Relaxed structures: I4/mcm TlInSe2(110) on Fd-3m Si(111)

1 cell of TlInSe2(110) on 3 of Si(111), with [1-11] along [1-21]; the film is strained by +0.9% and −3.1% in the plane and +1.1% along its normal. The learned potential PET-MAD placed the film on the substrate, for up to three pairs of terminations. DFT then relaxed up to 6 Å on each side of the interface, with the rest of the substrate held and the rest of the film rigid, and the same atoms of each slab alone.

The interface (3 H, 8 In, 16 Se, 48 Si and 8 Tl atoms), relaxed in r2SCAN+rVV10:
83
Lattice="0 6.6516 0 -5.7604 -3.3258 0 0 0 64" pbc="T T F"
H -3.829 0.006 7.683
H -5.749 3.332 7.683
H -1.909 3.332 7.683
Si -3.832 0.004 9.177
Si -5.752 3.33 9.177
Si -1.911 3.33 9.177
Si -5.753 1.111 9.933
Si -1.913 1.111 9.933
Si -3.833 4.437 9.933
Si -5.751 1.112 12.282
Si -1.911 1.112 12.282
Si -3.831 4.438 12.282
Si -5.751 -1.106 13.061
Si -3.831 2.22 13.061
Si -1.911 5.546 13.061
Si -1.92 -1.109 15.408
Si -3.84 2.217 15.408
Si 0 2.217 15.408
Si -3.84 0 16.192
Si 0 0 16.192
Si -1.92 3.326 16.192
Si -3.84 0 18.544
Si 0 0 18.544
Si -1.92 3.326 18.544
Si -3.84 -2.217 19.328
Si -1.92 1.109 19.328
Si 0 4.434 19.328
Si -3.84 -2.217 21.679
Si -1.92 1.109 21.679
Si 0 4.434 21.679
Si -1.92 -1.109 22.463
Si -3.84 2.217 22.463
Si 0 2.217 22.463
Si -1.92 -1.109 24.815
Si -3.84 2.217 24.815
Si 0 2.217 24.815
Si -3.84 0 25.599
Si 0 0 25.599
Si -1.92 3.326 25.599
Si -3.873 -0.001 27.953
Si -5.751 3.32 27.955
Si -1.93 3.339 27.959
Si -1.931 1.096 28.662
Si -3.845 -2.205 28.764
Si -0.019 4.444 28.778
Si -1.929 1.118 30.993
Si -3.88 4.387 31.139
Si -0.001 4.37 31.16
Si -1.938 -1.101 31.777
Si -3.832 2.171 31.872
Si -0.04 2.157 31.924
Tl -1.975 2.463 33.972
Se -2.064 -0.854 34.266
In -3.506 -1.776 36.367
In -0.529 -0.159 36.368
Se -3.872 2.289 36.447
Se -0.164 2.433 36.478
Se -2.023 -0.964 38.328
Tl -4.904 0.7 39.309
Tl -2.026 2.365 39.312
Se -4.908 -2.624 40.184
In -3.462 -1.804 42.197
In -0.591 -0.122 42.196
Se -3.042 0.771 42.198
Se -1.01 3.953 42.196
Se -4.907 -2.628 44.211
Tl -4.906 0.703 45.084
Tl -2.024 2.363 45.082
Se -2.027 -0.961 45.956
In -3.471 -1.785 47.969
In -0.582 -0.141 47.97
Se -3.89 2.29 47.968
Se -0.162 2.434 47.97
Se -2.027 -0.965 49.983
Tl -4.904 0.7 50.854
Tl -2.026 2.365 50.856
Se -4.914 -2.629 51.747
Se -3.091 0.721 53.745
Se -0.975 3.991 53.73
In -3.444 -1.887 53.773
In -0.623 -0.049 53.773
Se -4.905 -2.646 55.778
Tl -4.929 0.669 56.277

The strained slab of I4/mcm TlInSe2(110) alone (8 In, 16 Se and 8 Tl atoms), relaxed in r2SCAN+rVV10:
32
Lattice="0 6.6516 0 -5.7604 -3.3258 0 0 0 35.84" pbc="T T F"
Tl -2.085 2.356 6.727
Se -2.06 -0.961 7.227
In -3.538 -1.691 9.23
In -0.599 -0.202 9.232
Se -3.892 2.349 9.273
Se -0.245 2.406 9.259
Se -2.069 -0.945 11.258
Tl -4.941 0.721 12.145
Tl -2.062 2.386 12.148
Se -4.944 -2.603 13.02
In -3.499 -1.783 15.034
In -0.627 -0.101 15.032
Se -3.079 0.792 15.034
Se -1.046 3.974 15.032
Se -4.943 -2.607 17.047
Tl -4.942 0.723 17.92
Tl -2.061 2.384 17.918
Se -2.064 -0.94 18.792
In -3.507 -1.764 20.805
In -0.619 -0.12 20.806
Se -3.926 2.311 20.804
Se -0.198 2.454 20.806
Se -2.063 -0.944 22.819
Tl -4.941 0.721 23.69
Tl -2.062 2.386 23.692
Se -4.951 -2.608 24.583
In -3.48 -1.866 26.609
In -0.659 -0.028 26.609
Se -3.127 0.741 26.581
Se -1.012 4.012 26.566
Se -4.941 -2.625 28.613
Tl -4.965 0.69 29.113
